Relaxed structures from a DFT study of the CsCl-type NiAl(110) / one sheet of graphene / CsCl-type NiAl(110) junction

They can include metastable forms and reference structures, such as a clean host or a free molecule. Learned potentials proposed many of the starting structures, and made any amorphous part.

The stack (Al80C36Ni80), relaxed in r2SCAN+rVV10 under constraints:
196
Lattice="4.9296 0 0 1.4386 18.8998 0 0 0 37" pbc="T T F"
Ni 1.743 1.22 6.5
Al 4.208 1.22 6.5
Al 2.539 3.583 6.5
Ni 5.004 3.583 6.5
Al 0.871 5.945 6.5
Ni 3.335 5.945 6.5
Ni 1.667 8.308 6.5
Al 4.131 8.308 6.5
Al 2.463 10.67 6.5
Ni 4.927 10.67 6.5
Ni 3.259 13.033 6.5
Al 5.723 13.033 6.5
Ni 1.59 15.395 6.5
Al 4.055 15.395 6.5
Al 2.386 17.758 6.5
Ni 4.851 17.758 6.5
Ni 0.113 0.039 8.511
Al 2.578 0.039 8.511
Al 0.909 2.402 8.511
Ni 3.374 2.402 8.511
Ni 1.705 4.764 8.511
Al 4.17 4.764 8.511
Al 2.501 7.127 8.511
Ni 4.966 7.127 8.511
Al 0.832 9.489 8.511
Ni 3.297 9.489 8.511
Ni 1.628 11.851 8.511
Al 4.093 11.851 8.511
Al 2.424 14.214 8.511
Ni 4.889 14.214 8.511
Ni 3.22 16.576 8.511
Al 5.685 16.576 8.511
Ni 1.744 1.221 10.525
Al 4.209 1.221 10.514
Al 2.541 3.583 10.514
Ni 5.006 3.583 10.526
Al 0.872 5.946 10.515
Ni 3.337 5.946 10.527
Ni 1.667 8.308 10.528
Al 4.132 8.308 10.515
Al 2.462 10.67 10.515
Ni 4.927 10.67 10.527
Ni 3.259 13.033 10.526
Al 5.723 13.032 10.514
Ni 1.59 15.395 10.526
Al 4.055 15.395 10.514
Al 2.386 17.758 10.513
Ni 4.851 17.758 10.525
Ni 0.114 0.04 12.504
Al 2.579 0.04 12.54
Al 0.911 2.402 12.541
Ni 3.376 2.403 12.505
Ni 1.709 4.764 12.506
Al 4.174 4.764 12.542
Al 2.503 7.127 12.543
Ni 4.968 7.127 12.507
Al 0.831 9.49 12.543
Ni 3.296 9.49 12.507
Ni 1.626 11.852 12.506
Al 4.091 11.852 12.542
Al 2.424 14.214 12.541
Ni 4.889 14.214 12.505
Ni 3.221 16.576 12.504
Al 5.686 16.577 12.54
Ni 1.746 1.221 14.44
Ni 5.01 3.583 14.442
Ni 3.342 5.944 14.443
Ni 1.667 8.308 14.443
Ni 4.923 10.672 14.443
Ni 3.255 13.033 14.442
Ni 1.589 15.395 14.439
Ni 4.852 17.758 14.438
Al 4.21 1.221 14.613
Al 2.545 3.582 14.616
Al 0.877 5.945 14.616
Al 4.132 8.308 14.616
Al 2.459 10.672 14.617
Al 5.72 13.034 14.616
Al 4.054 15.395 14.612
Al 2.387 17.758 14.61
C 0.381 0.577 18.1
C 2.845 0.576 18.102
C 1.618 1.273 18.113
C 4.084 1.273 18.112
C 1.635 2.677 18.142
C 4.1 2.677 18.142
C 5.447 13.177 18.149
C 1.755 13.873 18.129
C 4.22 13.873 18.13
C 1.772 15.277 18.097
C 4.238 15.277 18.095
C 3.01 15.973 18.087
C 5.476 15.973 18.088
C 3.029 17.377 18.08
C 5.493 17.376 18.082
C 1.802 18.073 18.085
C 4.267 18.073 18.086
C 0.408 3.373 18.157
C 2.873 3.374 18.156
C 0.425 4.777 18.191
C 2.89 4.777 18.191
C 1.663 5.474 18.205
C 4.127 5.473 18.207
C 1.68 6.876 18.234
C 4.145 6.876 18.234
C 2.918 7.572 18.244
C 5.383 7.573 18.242
C 2.937 8.976 18.248
C 5.401 8.976 18.248
C 1.709 9.673 18.243
C 4.175 9.673 18.242
C 1.728 11.077 18.214
C 4.192 11.077 18.215
C 2.965 11.773 18.195
C 5.43 11.773 18.195
C 2.982 13.177 18.151
Al 1.791 2.322 21.705
Al 5.057 4.685 21.709
Al 3.39 7.048 21.716
Al 1.721 9.41 21.716
Al 4.982 11.771 21.712
Al 3.312 14.132 21.71
Al 1.639 16.495 21.709
Al 4.896 18.859 21.705
Ni 4.256 2.322 21.879
Ni 2.593 4.685 21.882
Ni 0.926 7.048 21.887
Ni 4.186 9.411 21.889
Ni 2.518 11.771 21.887
Ni 5.777 14.132 21.884
Ni 4.103 16.495 21.882
Ni 2.431 18.859 21.879
Al 0.161 1.141 23.78
Ni 2.626 1.141 23.816
Ni 0.96 3.502 23.817
Al 3.425 3.502 23.782
Al 1.758 5.864 23.784
Ni 4.223 5.863 23.82
Ni 2.554 8.227 23.822
Al 5.019 8.227 23.786
Ni 0.885 10.591 23.822
Al 3.35 10.591 23.786
Al 1.681 12.953 23.785
Ni 4.146 12.953 23.821
Ni 2.475 15.315 23.818
Al 4.94 15.315 23.782
Al 3.269 17.678 23.78
Ni 5.733 17.678 23.817
Al 1.794 2.321 25.81
Ni 4.259 2.321 25.798
Ni 2.592 4.683 25.799
Al 5.056 4.683 25.81
Ni 0.923 7.045 25.799
Al 3.388 7.045 25.811
Al 1.719 9.409 25.812
Ni 4.183 9.408 25.8
Ni 2.514 11.772 25.799
Al 4.979 11.772 25.812
Al 3.31 14.135 25.811
Ni 5.775 14.135 25.798
Al 1.64 16.497 25.809
Ni 4.105 16.497 25.797
Ni 2.436 18.859 25.797
Al 4.901 18.859 25.809
Al 0.164 1.14 27.814
Ni 2.629 1.14 27.814
Ni 0.96 3.502 27.814
Al 3.425 3.502 27.814
Al 1.756 5.865 27.814
Ni 4.221 5.865 27.814
Ni 2.552 8.227 27.814
Al 5.017 8.227 27.814
Ni 0.884 10.59 27.814
Al 3.348 10.59 27.814
Al 1.68 12.952 27.814
Ni 4.144 12.952 27.814
Ni 2.476 15.315 27.814
Al 4.94 15.315 27.814
Al 3.272 17.677 27.814
Ni 5.737 17.677 27.814
Al 1.795 2.321 29.825
Ni 4.26 2.321 29.825
Ni 2.591 4.684 29.825
Al 5.056 4.684 29.825
Ni 0.922 7.046 29.825
Al 3.387 7.046 29.825
Al 1.718 9.409 29.825
Ni 4.183 9.409 29.825
Ni 2.514 11.771 29.825
Al 4.979 11.771 29.825
Al 3.31 14.134 29.825
Ni 5.775 14.134 29.825
Al 1.641 16.496 29.825
Ni 4.106 16.496 29.825
Ni 2.437 18.859 29.825
Al 4.902 18.859 29.825

The stack (Al79C36Ni79), relaxed in r2SCAN+rVV10 under constraints:
194
Lattice="4.9296 0 0 1.4386 18.8998 0 0 0 37" pbc="T T F"
Ni 1.63 1.181 6.5
Al 4.095 1.181 6.5
Al 2.426 3.544 6.5
Ni 4.891 3.544 6.5
Al 0.758 5.906 6.5
Ni 3.222 5.906 6.5
Ni 1.554 8.269 6.5
Al 4.019 8.269 6.5
Al 2.35 10.631 6.5
Ni 4.815 10.631 6.5
Ni 3.146 12.994 6.5
Al 5.611 12.994 6.5
Ni 1.477 15.356 6.5
Al 3.942 15.356 6.5
Al 2.273 17.719 6.5
Ni 4.738 17.719 6.5
Ni 0 0 8.511
Al 2.465 0 8.511
Al 0.796 2.362 8.511
Ni 3.261 2.362 8.511
Ni 1.592 4.725 8.511
Al 4.057 4.725 8.511
Al 2.388 7.087 8.511
Ni 4.853 7.087 8.511
Al 0.719 9.45 8.511
Ni 3.184 9.45 8.511
Ni 1.515 11.812 8.511
Al 3.98 11.812 8.511
Al 2.311 14.175 8.511
Ni 4.776 14.175 8.511
Ni 3.107 16.537 8.511
Al 5.572 16.537 8.511
Ni 1.627 1.184 10.52
Al 4.093 1.18 10.509
Al 2.432 3.536 10.507
Ni 4.897 3.538 10.516
Al 0.77 5.9 10.503
Ni 3.236 5.886 10.506
Ni 1.549 8.27 10.523
Al 4.023 8.266 10.504
Al 2.336 10.639 10.53
Al 5.598 12.998 10.533
Al 3.947 15.336 10.529
Ni 1.482 15.373 10.496
Al 2.264 17.728 10.497
Ni 4.729 17.722 10.506
Ni 4.791 10.645 10.578
Ni 3.149 12.981 10.558
Al 2.455 0.004 12.527
Al 0.797 2.354 12.535
Ni 3.264 2.358 12.498
Ni 1.609 4.707 12.491
Al 4.079 4.714 12.524
Al 2.429 7.053 12.499
Ni 4.901 7.081 12.484
Ni 3.172 9.426 12.474
Ni 1.537 11.828 12.507
Al 2.238 14.216 12.51
Al 5.533 16.543 12.506
Ni 3.076 16.562 12.459
Ni 6.36 18.893 12.495
Al 5.618 9.462 12.589
Ni 4.727 14.138 12.573
Al 4.031 11.803 12.707
Ni 1.624 1.173 14.439
Ni 4.899 3.539 14.434
Ni 3.256 5.869 14.422
Ni 1.673 8.203 14.401
Ni 2.802 13.016 14.378
Ni 1.377 15.439 14.407
Ni 4.699 17.72 14.424
Al 2.269 10.574 14.485
Al 4.089 1.174 14.606
Al 2.436 3.525 14.607
Al 0.794 5.886 14.605
Al 4.1 8.209 14.556
Al 3.852 15.358 14.551
Al 2.238 17.717 14.6
C 3.276 10.82 17.829
C 5.74 10.821 17.828
C 3.294 12.225 17.782
C 5.758 12.225 17.782
C 2.066 12.923 17.785
C 4.532 12.923 17.789
C 2.038 10.123 17.873
C 4.502 10.124 17.872
C 2.085 14.326 17.855
C 4.55 14.326 17.856
C 3.323 15.021 17.912
C 5.788 15.022 17.906
C 0.783 8.025 18.024
C 3.247 8.025 18.024
C 2.02 8.721 17.978
C 4.485 8.721 17.971
C 3.341 16.422 18.02
C 5.805 16.422 18.018
C 1.992 5.925 18.132
C 4.457 5.926 18.131
C 0.765 6.623 18.103
C 3.23 6.623 18.105
C 2.114 17.118 18.066
C 4.578 17.117 18.065
C 2.13 18.521 18.136
C 4.595 18.52 18.136
C 1.929 0.317 18.158
C 4.394 0.318 18.157
C 1.946 1.722 18.182
C 4.411 1.723 18.182
C 0.718 2.419 18.187
C 3.184 2.42 18.185
C 0.736 3.824 18.179
C 3.201 3.824 18.179
C 1.974 4.521 18.17
C 4.439 4.521 18.171
Al 1.653 1.885 21.595
Al 4.914 4.248 21.594
Al 3.247 6.611 21.584
Al 1.579 8.972 21.57
Al 4.839 11.334 21.563
Al 3.167 13.698 21.564
Al 1.496 16.061 21.576
Al 4.758 18.423 21.587
Ni 4.045 8.972 21.745
Ni 2.375 11.334 21.738
Ni 5.632 13.698 21.74
Ni 3.96 16.061 21.748
Ni 4.118 1.885 21.762
Ni 2.45 4.248 21.761
Ni 0.782 6.611 21.754
Ni 2.293 18.422 21.757
Al 3.207 10.156 23.644
Al 1.538 12.515 23.641
Al 4.798 14.876 23.645
Ni 2.487 0.701 23.694
Al 4.952 0.701 23.657
Ni 0.819 3.066 23.695
Al 3.283 3.066 23.658
Al 1.614 5.431 23.656
Ni 4.079 5.431 23.692
Ni 2.411 7.795 23.686
Al 4.876 7.794 23.65
Ni 5.673 10.155 23.68
Ni 4.003 12.515 23.677
Ni 2.333 14.875 23.681
Al 3.129 17.238 23.652
Ni 5.594 17.238 23.689
Al 1.653 1.884 25.682
Ni 4.118 1.884 25.669
Ni 2.448 4.248 25.669
Al 4.913 4.248 25.681
Ni 0.779 6.612 25.667
Al 3.244 6.612 25.679
Al 1.575 8.975 25.676
Ni 4.04 8.974 25.664
Ni 2.372 11.335 25.662
Al 4.837 11.335 25.674
Al 3.169 13.695 25.674
Ni 5.634 13.695 25.662
Al 1.5 16.056 25.677
Ni 3.965 16.056 25.665
Ni 2.296 18.419 25.668
Al 4.761 18.419 25.68
Ni 2.487 0.703 27.681
Al 4.952 0.703 27.681
Ni 0.818 3.065 27.681
Al 3.283 3.065 27.681
Al 1.614 5.428 27.681
Ni 4.079 5.428 27.681
Ni 2.41 7.79 27.681
Al 4.875 7.79 27.681
Al 3.206 10.152 27.681
Ni 5.671 10.152 27.681
Al 1.538 12.515 27.681
Ni 4.002 12.515 27.681
Ni 2.334 14.877 27.681
Al 4.798 14.877 27.681
Al 3.13 17.24 27.681
Ni 5.595 17.24 27.681
Al 1.653 1.884 29.692
Ni 4.118 1.884 29.692
Ni 2.449 4.246 29.692
Al 4.914 4.246 29.692
Ni 0.78 6.609 29.692
Al 3.245 6.609 29.692
Al 1.576 8.971 29.692
Ni 4.041 8.971 29.692
Ni 2.372 11.334 29.692
Al 4.837 11.334 29.692
Al 3.168 13.696 29.692
Ni 5.633 13.696 29.692
Al 1.499 16.059 29.692
Ni 3.964 16.059 29.692
Ni 2.295 18.421 29.692
Al 4.76 18.421 29.692

The stack (Al79C36Ni79), relaxed in r2SCAN+rVV10 under constraints:
194
Lattice="4.9296 0 0 1.4386 18.8998 0 0 0 37" pbc="T T F"
Ni 1.63 1.181 6.5
Al 4.095 1.181 6.5
Al 2.426 3.544 6.5
Ni 4.891 3.544 6.5
Al 0.758 5.906 6.5
Ni 3.222 5.906 6.5
Ni 1.554 8.269 6.5
Al 4.019 8.269 6.5
Al 2.35 10.631 6.5
Ni 4.815 10.631 6.5
Ni 3.146 12.994 6.5
Al 5.611 12.994 6.5
Ni 1.477 15.356 6.5
Al 3.942 15.356 6.5
Al 2.273 17.719 6.5
Ni 4.738 17.719 6.5
Ni 0 0 8.511
Al 2.465 0 8.511
Al 0.796 2.362 8.511
Ni 3.261 2.362 8.511
Ni 1.592 4.725 8.511
Al 4.057 4.725 8.511
Al 2.388 7.087 8.511
Ni 4.853 7.087 8.511
Al 0.719 9.45 8.511
Ni 3.184 9.45 8.511
Ni 1.515 11.812 8.511
Al 3.98 11.812 8.511
Al 2.311 14.175 8.511
Ni 4.776 14.175 8.511
Ni 3.107 16.537 8.511
Al 5.572 16.537 8.511
Ni 1.628 1.186 10.52
Al 4.094 1.182 10.509
Al 2.433 3.538 10.507
Ni 4.898 3.54 10.517
Al 0.772 5.901 10.504
Ni 3.238 5.888 10.507
Ni 1.549 8.272 10.523
Al 4.024 8.267 10.505
Al 2.336 10.641 10.53
Al 5.6 13 10.533
Al 3.949 15.338 10.528
Ni 1.484 15.375 10.496
Al 2.266 17.73 10.497
Ni 4.73 17.724 10.506
Ni 4.791 10.647 10.578
Ni 3.151 12.983 10.557
Al 2.457 0.008 12.527
Al 0.799 2.357 12.536
Ni 3.266 2.361 12.499
Ni 1.612 4.709 12.493
Al 4.081 4.717 12.526
Al 2.431 7.056 12.5
Ni 4.903 7.084 12.485
Ni 3.172 9.431 12.474
Ni 1.538 11.834 12.507
Al 2.243 14.219 12.509
Al 5.537 16.545 12.506
Ni 3.081 16.565 12.458
Ni 6.362 18.897 12.495
Al 5.619 9.467 12.588
Ni 4.732 14.141 12.572
Al 4.032 11.808 12.709
Ni 1.625 1.176 14.439
Ni 4.902 3.542 14.436
Ni 3.259 5.873 14.424
Ni 1.672 8.21 14.401
Ni 2.803 13.026 14.38
Ni 1.385 15.442 14.407
Ni 4.702 17.723 14.422
Al 2.266 10.583 14.484
Al 4.09 1.177 14.608
Al 2.439 3.527 14.61
Al 0.797 5.89 14.605
Al 4.099 8.216 14.555
Al 3.859 15.362 14.55
Al 2.241 17.72 14.599
C 1.813 10.534 17.83
C 4.279 10.535 17.83
C 3.052 11.232 17.79
C 5.516 11.233 17.789
C 3.07 12.638 17.76
C 5.534 12.638 17.762
C 1.842 13.336 17.777
C 4.308 13.336 17.782
C 1.796 9.134 17.948
C 4.261 9.134 17.939
C 1.86 14.739 17.866
C 4.325 14.739 17.867
C 3.098 15.435 17.923
C 5.563 15.435 17.922
C 3.022 8.439 18.005
C 5.488 8.439 18.007
C 3.116 16.836 18.026
C 5.58 16.836 18.027
C 0.468 0.036 18.129
C 2.932 0.036 18.131
C 0.54 7.038 18.112
C 3.005 7.039 18.114
C 1.889 17.532 18.064
C 4.354 17.532 18.066
C 1.705 0.733 18.154
C 4.17 0.733 18.153
C 1.722 2.138 18.191
C 4.187 2.137 18.191
C 0.495 2.835 18.206
C 2.96 2.835 18.204
C 0.512 4.24 18.212
C 2.977 4.24 18.211
C 1.75 4.937 18.203
C 4.215 4.938 18.203
C 1.767 6.342 18.155
C 4.232 6.342 18.153
Al 2.254 0.206 21.598
Al 0.586 2.568 21.606
Al 3.849 4.929 21.607
Al 2.179 7.29 21.599
Al 5.435 9.653 21.582
Al 3.764 12.017 21.569
Al 2.097 14.38 21.569
Al 5.36 16.743 21.583
Ni 1.299 12.017 21.745
Ni 4.562 14.38 21.746
Ni 4.719 0.206 21.767
Ni 3.051 2.568 21.774
Ni 1.385 4.929 21.775
Ni 4.644 7.29 21.768
Ni 2.97 9.653 21.755
Ni 2.895 16.743 21.756
Al 5.397 13.198 23.65
Ni 1.42 1.384 23.704
Al 3.885 1.383 23.668
Al 2.216 3.748 23.671
Ni 4.681 3.748 23.708
Al 0.547 6.113 23.669
Ni 3.012 6.113 23.706
Ni 1.341 8.478 23.697
Al 3.805 8.478 23.661
Al 2.135 10.839 23.653
Ni 4.6 10.84 23.689
Ni 2.932 13.198 23.686
Ni 1.265 15.558 23.69
Al 3.73 15.558 23.654
Al 2.062 17.919 23.661
Ni 4.527 17.919 23.698
Al 2.254 0.201 25.69
Ni 4.719 0.201 25.678
Al 0.585 2.566 25.693
Ni 3.05 2.566 25.68
Ni 1.38 4.931 25.68
Al 3.845 4.931 25.693
Al 2.174 7.296 25.69
Ni 4.639 7.296 25.678
Ni 2.969 9.658 25.674
Al 5.434 9.659 25.686
Ni 1.301 12.019 25.672
Al 3.766 12.019 25.684
Al 2.099 14.378 25.684
Ni 4.564 14.378 25.672
Ni 2.897 16.739 25.675
Al 5.361 16.738 25.687
Ni 1.417 1.386 27.692
Al 3.882 1.386 27.692
Al 2.213 3.748 27.692
Ni 4.678 3.748 27.692
Al 0.545 6.111 27.692
Ni 3.009 6.111 27.692
Ni 1.341 8.473 27.692
Al 3.806 8.473 27.692
Al 2.137 10.836 27.692
Ni 4.602 10.836 27.692
Ni 2.933 13.198 27.692
Al 5.398 13.198 27.692
Ni 1.264 15.561 27.692
Al 3.729 15.561 27.692
Al 2.06 17.923 27.692
Ni 4.525 17.923 27.692
Al 2.252 0.205 29.703
Ni 4.717 0.205 29.703
Al 0.583 2.567 29.703
Ni 3.048 2.567 29.703
Ni 1.379 4.93 29.703
Al 3.844 4.93 29.703
Al 2.175 7.292 29.703
Ni 4.64 7.292 29.703
Ni 2.971 9.655 29.703
Al 5.436 9.655 29.703
Ni 1.302 12.017 29.703
Al 3.767 12.017 29.703
Al 2.098 14.38 29.703
Ni 4.563 14.38 29.703
Ni 2.894 16.742 29.703
Al 5.359 16.742 29.703

The stack (Al79C36Ni79), relaxed in r2SCAN+rVV10 under constraints:
194
Lattice="4.9296 0 0 1.4386 18.8998 0 0 0 37" pbc="T T F"
Ni 0.217 0.29 6.5
Al 2.682 0.29 6.5
Al 1.013 2.652 6.5
Ni 3.478 2.652 6.5
Ni 1.809 5.015 6.5
Al 4.274 5.015 6.5
Al 2.605 7.377 6.5
Ni 5.07 7.377 6.5
Al 0.936 9.739 6.5
Ni 3.401 9.739 6.5
Ni 1.732 12.102 6.5
Al 4.197 12.102 6.5
Al 2.528 14.464 6.5
Ni 4.993 14.464 6.5
Ni 3.324 16.827 6.5
Al 5.789 16.827 6.5
Ni 1.847 1.471 8.511
Al 4.312 1.471 8.511
Al 2.644 3.833 8.511
Ni 5.108 3.833 8.511
Al 0.975 6.196 8.511
Ni 3.44 6.196 8.511
Ni 1.771 8.558 8.511
Al 4.236 8.558 8.511
Al 2.567 10.921 8.511
Ni 5.032 10.921 8.511
Ni 3.363 13.283 8.511
Al 5.828 13.283 8.511
Ni 1.694 15.646 8.511
Al 4.159 15.646 8.511
Al 2.49 18.008 8.511
Ni 4.955 18.008 8.511
Ni 0.215 0.289 10.53
Al 2.68 0.289 10.518
Al 1.012 2.648 10.518
Ni 3.477 2.649 10.53
Ni 1.808 5.009 10.528
Al 4.273 5.009 10.515
Al 2.604 7.372 10.512
Ni 5.069 7.372 10.524
Al 0.934 9.737 10.51
Ni 3.399 9.737 10.523
Ni 1.729 12.101 10.523
Al 4.194 12.101 10.511
Al 2.525 14.466 10.513
Ni 4.99 14.465 10.525
Ni 3.321 16.828 10.528
Al 5.786 16.828 10.516
Ni 1.844 1.467 12.515
Al 2.64 3.827 12.548
Ni 5.104 3.827 12.511
Al 0.971 6.188 12.54
Ni 3.435 6.188 12.504
Ni 1.766 8.551 12.498
Al 4.231 8.552 12.535
Al 2.562 10.917 12.533
Ni 5.026 10.917 12.497
Ni 3.357 13.282 12.499
Al 5.822 13.282 12.536
Ni 1.69 15.646 12.506
Al 4.154 15.646 12.542
Al 2.487 18.007 12.549
Ni 4.952 18.007 12.513
Al 4.309 1.467 12.551
Ni 1.802 5.011 14.445
Ni 5.063 7.371 14.435
Ni 3.394 9.732 14.43
Ni 1.724 12.096 14.43
Ni 4.989 14.459 14.437
Ni 3.323 16.822 14.448
Ni 0.216 0.285 14.455
Ni 3.474 2.649 14.454
Al 2.68 0.285 14.631
Al 1.009 2.648 14.63
Al 4.267 5.011 14.618
Al 2.598 7.371 14.606
Al 0.929 9.733 14.597
Al 4.189 12.096 14.597
Al 2.524 14.459 14.607
Al 5.788 16.822 14.621
C 1.164 7.988 18.049
C 1.181 9.393 18.021
C 3.646 9.394 18.022
C 2.419 10.092 18.015
C 4.883 10.091 18.014
C 2.436 11.496 18.007
C 4.901 11.496 18.007
C 1.209 12.194 18.007
C 3.674 12.193 18.006
C 1.227 13.598 18.028
C 3.692 13.598 18.028
C 2.465 14.295 18.048
C 4.93 14.295 18.05
C 2.374 5.888 18.144
C 4.839 5.888 18.144
C 2.391 7.291 18.07
C 4.856 7.292 18.071
C 3.629 7.989 18.05
C 2.482 15.698 18.131
C 4.947 15.698 18.13
C 1.136 5.192 18.193
C 3.6 5.191 18.192
C 1.255 16.393 18.186
C 3.72 16.393 18.189
C 1.118 3.791 18.307
C 3.583 3.792 18.307
C 3.737 17.792 18.315
C 6.202 17.792 18.313
C 1.088 0.994 18.433
C 3.554 0.993 18.433
C 2.327 1.69 18.431
C 4.791 1.691 18.432
C 2.345 3.096 18.364
C 4.809 3.095 18.367
C 2.51 18.488 18.372
C 4.975 18.489 18.372
Al 0.488 6.035 21.595
Al 3.76 8.344 21.596
Al 2.098 10.666 21.596
Al 5.361 12.989 21.601
Al 3.695 15.299 21.6
Al 2.123 3.726 21.697
Al 2.057 17.608 21.7
Ni 4.545 3.833 21.816
Ni 2.947 6.037 21.788
Ni 1.298 8.336 21.78
Ni 4.563 10.666 21.773
Ni 2.894 12.997 21.784
Ni 1.236 15.298 21.792
Ni 4.564 17.501 21.819
Al 2.227 0.082 23.487
Al 0.515 2.351 23.485
Ni 3.01 2.437 23.658
Ni 1.286 4.788 23.746
Al 3.758 4.818 23.73
Al 2.112 7.144 23.696
Ni 4.584 7.15 23.723
Ni 2.924 9.49 23.714
Al 5.388 9.497 23.683
Ni 1.266 11.84 23.715
Al 3.731 11.833 23.684
Al 2.074 14.188 23.698
Ni 4.532 14.182 23.725
Ni 2.897 16.545 23.749
Al 5.354 16.515 23.732
Ni 6.1 18.896 23.659
Ni 1.371 1.216 25.568
Al 3.836 1.216 25.648
Al 2.174 3.561 25.673
Ni 4.655 3.559 25.663
Al 0.482 5.948 25.715
Ni 2.944 5.956 25.715
Ni 1.283 8.313 25.692
Al 3.752 8.309 25.704
Al 2.093 10.664 25.702
Ni 4.558 10.664 25.696
Ni 2.901 13.016 25.692
Al 5.362 13.02 25.705
Ni 1.238 15.374 25.715
Al 3.7 15.382 25.715
Al 2.007 17.77 25.674
Ni 4.456 17.772 25.664
Al 2.206 0.033 27.695
Ni 4.67 0.033 27.695
Al 0.537 2.395 27.695
Ni 3.002 2.395 27.695
Ni 1.333 4.758 27.695
Al 3.798 4.758 27.695
Al 2.129 7.12 27.695
Ni 4.594 7.12 27.695
Ni 2.925 9.483 27.695
Al 5.39 9.483 27.695
Ni 1.256 11.845 27.695
Al 3.721 11.845 27.695
Al 2.052 14.208 27.695
Ni 4.517 14.208 27.695
Ni 2.848 16.57 27.695
Al 5.313 16.57 27.695
Ni 1.371 1.214 29.706
Al 3.836 1.214 29.706
Al 2.167 3.577 29.706
Ni 4.632 3.577 29.706
Al 0.498 5.939 29.706
Ni 2.963 5.939 29.706
Ni 1.294 8.302 29.706
Al 3.759 8.302 29.706
Al 2.091 10.664 29.706
Ni 4.555 10.664 29.706
Ni 2.887 13.026 29.706
Al 5.351 13.026 29.706
Ni 1.218 15.389 29.706
Al 3.683 15.389 29.706
Al 2.014 17.751 29.706
Ni 4.479 17.751 29.706

One of the parted halves (Al40C36Ni40), relaxed in r2SCAN+rVV10 with the first 32 atoms held:
116
Lattice="4.9296 0 0 1.4386 18.8998 0 0 0 37" pbc="T T F"
Ni 1.743 1.22 6.5
Al 4.208 1.22 6.5
Al 2.539 3.583 6.5
Ni 5.004 3.583 6.5
Al 0.871 5.945 6.5
Ni 3.335 5.945 6.5
Ni 1.667 8.308 6.5
Al 4.131 8.308 6.5
Al 2.463 10.67 6.5
Ni 4.927 10.67 6.5
Ni 3.259 13.033 6.5
Al 5.723 13.033 6.5
Ni 1.59 15.395 6.5
Al 4.055 15.395 6.5
Al 2.386 17.758 6.5
Ni 4.851 17.758 6.5
Ni 0.113 0.039 8.511
Al 2.578 0.039 8.511
Al 0.909 2.402 8.511
Ni 3.374 2.402 8.511
Ni 1.705 4.764 8.511
Al 4.17 4.764 8.511
Al 2.501 7.127 8.511
Ni 4.966 7.127 8.511
Al 0.832 9.489 8.511
Ni 3.297 9.489 8.511
Ni 1.628 11.851 8.511
Al 4.093 11.851 8.511
Al 2.424 14.214 8.511
Ni 4.889 14.214 8.511
Ni 3.22 16.576 8.511
Al 5.685 16.576 8.511
Ni 1.743 1.223 10.527
Al 4.208 1.223 10.514
Al 2.538 3.585 10.516
Ni 5.003 3.585 10.528
Al 0.87 5.946 10.517
Ni 3.335 5.946 10.529
Ni 1.667 8.307 10.528
Al 4.132 8.307 10.516
Al 2.464 10.669 10.515
Ni 4.929 10.669 10.526
Ni 3.261 13.031 10.525
Al 5.725 13.032 10.513
Ni 1.591 15.395 10.524
Al 4.056 15.395 10.512
Al 2.387 17.759 10.513
Ni 4.851 17.759 10.525
Ni 0.115 0.041 12.503
Al 2.579 0.041 12.54
Al 0.908 2.404 12.544
Ni 3.373 2.404 12.508
Ni 1.703 4.766 12.511
Al 4.168 4.766 12.547
Al 2.5 7.127 12.547
Ni 4.965 7.127 12.511
Al 0.834 9.488 12.544
Ni 3.299 9.488 12.509
Ni 1.631 11.85 12.504
Al 4.096 11.85 12.54
Al 2.427 14.214 12.537
Ni 4.892 14.214 12.501
Ni 3.223 16.578 12.501
Al 5.687 16.578 12.537
Ni 1.745 1.219 14.44
Ni 5.001 3.583 14.446
Ni 3.331 5.946 14.449
Ni 1.666 8.309 14.448
Ni 4.931 10.672 14.442
Ni 3.263 13.036 14.436
Ni 1.594 15.397 14.434
Ni 4.855 17.757 14.435
Al 4.21 1.219 14.616
Al 2.537 3.583 14.622
Al 0.867 5.946 14.626
Al 4.131 8.309 14.625
Al 2.466 10.672 14.617
Al 5.727 13.035 14.609
Al 4.059 15.397 14.607
Al 2.39 17.757 14.61
C 1.695 12.827 18.112
C 4.16 12.826 18.113
C 2.933 13.523 18.098
C 5.398 13.523 18.097
C 2.95 14.927 18.083
C 5.416 14.927 18.082
C 1.724 15.624 18.084
C 4.189 15.624 18.083
C 1.741 17.028 18.109
C 4.206 17.029 18.108
C 2.979 17.725 18.131
C 5.443 17.725 18.131
C 1.558 0.229 18.189
C 4.022 0.228 18.189
C 0.331 0.925 18.221
C 2.795 0.924 18.221
C 1.649 8.627 18.241
C 4.114 8.627 18.241
C 2.887 9.323 18.219
C 5.352 9.324 18.22
C 2.905 10.727 18.173
C 5.369 10.727 18.173
C 1.677 11.423 18.151
C 4.143 11.423 18.152
C 0.348 2.327 18.278
C 2.813 2.327 18.277
C 1.586 3.023 18.298
C 4.051 3.024 18.297
C 1.604 4.427 18.318
C 4.069 4.427 18.319
C 2.842 5.124 18.318
C 5.306 5.123 18.318
C 2.859 6.527 18.3
C 5.324 6.527 18.299
C 1.632 7.224 18.283
C 4.097 7.224 18.283
